Relaxed point defects in HgIn4Te2Se (P2/m)

Each is one defect in a periodic cell, named by the atoms that it adds and removes. Nearby atoms may have rearranged, and its site needn't be the most stable one. Unless it was free, the lattice is the bulk crystal's, which may come from another functional.

One Se vacancy (Hg6In24Se5Te12), relaxed in r2SCAN+rVV10:
47
Lattice="7.1953 -8.5834 0.0137 2.5254 8.5834 -7.1578 11.8652 0 7.1852" pbc="T T T"
In 3.567 6.422 -5.39
In 7.366 -0.116 -5.312
In 7.421 4.353 -5.236
In 9.557 2.115 -4.458
Se 8.474 -2.292 -3.569
Te 12.061 0.007 -3.604
Se 8.462 6.585 -3.574
Te 4.909 0.006 -3.504
Te 4.895 4.284 -3.532
In 9.363 0.078 -1.931
In 9.369 4.228 -1.906
In 9.531 -4.296 -1.819
In 13.323 -2.049 -1.786
In 16.689 0.052 -1.775
In 13.318 2.145 -1.785
In 6.255 -2.223 -1.702
In 6.074 2.179 -1.617
Te 10.727 -2.049 -0.057
Te 10.743 -6.414 0.046
Te 10.742 2.149 0.003
Hg 14.392 4.264 0.03
Te 10.767 6.414 0.021
Hg 7.327 -8.434 0.143
Hg 14.342 -4.161 0.077
Te 3.689 -2.2 0.057
Hg 7.169 -0.029 0.068
Hg 14.388 0.037 0.051
Te 18.033 2.142 0.081
Hg 7.364 -4.531 0.181
In 8.226 -2.175 1.816
In 12.073 0.032 1.848
In 8.198 2.189 1.779
In 12.087 4.239 1.83
In 12.004 -4.24 1.859
In 15.424 -2.089 1.901
In 4.846 0.071 1.868
In 15.453 2.143 1.855
Se 13.109 -6.406 3.589
Te 9.524 -4.294 3.585
Te 16.741 -4.296 3.645
Se 13.13 -2.136 3.65
Te 9.54 0.017 3.624
Se 13.146 2.154 3.656
In 18.036 -6.452 5.441
In 14.169 -4.306 5.388
In 10.805 -2.181 5.412
In 14.19 -0.016 5.367
